Cs3PS4 (I-43m)

This crystal was modelled from K3PS4 (I-43m; itself a constructed crystal) by replacing K by Cs.

The geometry is from PBEsol (VASP, 520 eV cutoff) under symmetry constraints. Single-point runs followed with the hybrid HSE06 (VASP). Values from the machine-learned potential PET-MAD-S 1.6+D3(BJ) follow a separate relaxation.

Computing times, on virtual CPUs of a shared Intel Xeon server
Method | k-points | One run
PBEsol (VASP) | 5×5×5 | not given
r2SCAN (Quantum ESPRESSO) | 5×5×5 | 5.4 min on 4 CPUs
TASK (VASP) | 5×5×5 | not given
SOGGA11-X (VASP) | 3×3×3 | not given
HSE06 (VASP) | 3×3×3 | not given
HSE06+BSE (VASP) | 5×5×5 | not given
PET-MAD-S 1.6+D3(BJ) | n/a | under 1 s on 1 CPU
One run is the wall time to compute the 8-atom cell from scratch, at fixed geometry with those k-points, plus any analysis of its bands, orbitals and charges, which differs between methods. The time of a method with +BSE in its name includes its semilocal bands and screening, but not the run whose gap it borrows.

A machine-learned potential finds that this structure, once disturbed, distorts and gains at least 12 meV per atom. The formation energy's elemental references include orthorhombic P and the S8 molecule.

The crystal is cubic (I-43m). Its primitive cell in fractional coordinates:
a, b, c = 7.104, 7.104, 7.104 Å; α, β, γ = 109.47°, 109.47°, 109.47°
P 0 0 0
S 0.2904 0 0
S 0 0.2904 0
S 0.7096 0.7096 0.7096
S 0 0 0.2904
Cs 0.5 0.5 0
Cs 0.5 0 0.5
Cs 0 0.5 0.5

At 0 K, PBEsol finds it unstable against strain, though PBEsol in the program Quantum ESPRESSO finds no imaginary vibration at the zone centre.

Property | Method and value
Band gap (eV) | PBEsol gives 2.61, HSE06 gives 3.81
Formation energy (eV/atom) | PBEsol gives −0.993, PET-MAD-S 1.6+D3(BJ) gives −1.214
Volume per atom (Å³) | PBEsol gives 34.50, PET-MAD-S 1.6+D3(BJ) gives 35.08
Harmonic-mean electron mass (m_e) | PBEsol gives 0.460

In PBEsol the gap is indirect; the valence edge is mainly S p. TASK in the program VASP disagrees on the harmonic-mean electron mass, giving 1.121 m_e. SOGGA11-X typically makes a semiconductor's gap 1.6 eV too wide. The hybrid SOGGA11-X in the program VASP disagrees on the band gap, giving 5.28 eV. Excitons were added by the Bethe-Salpeter equation (HSE06+BSE, in VASP), on r2SCAN bands moved rigidly to the gap of HSE06. In tests, such excitons' binding energies lay 10 to 90% above those of published calculations. The ions are held still. In a polar crystal their screening weakens the real binding, at times severalfold if it is well under 1 eV. In HSE06+BSE, the lowest direct exciton's binding energy is 1.31 eV. The binding energy counts from the smallest direct gap, and that exciton is dark or weak.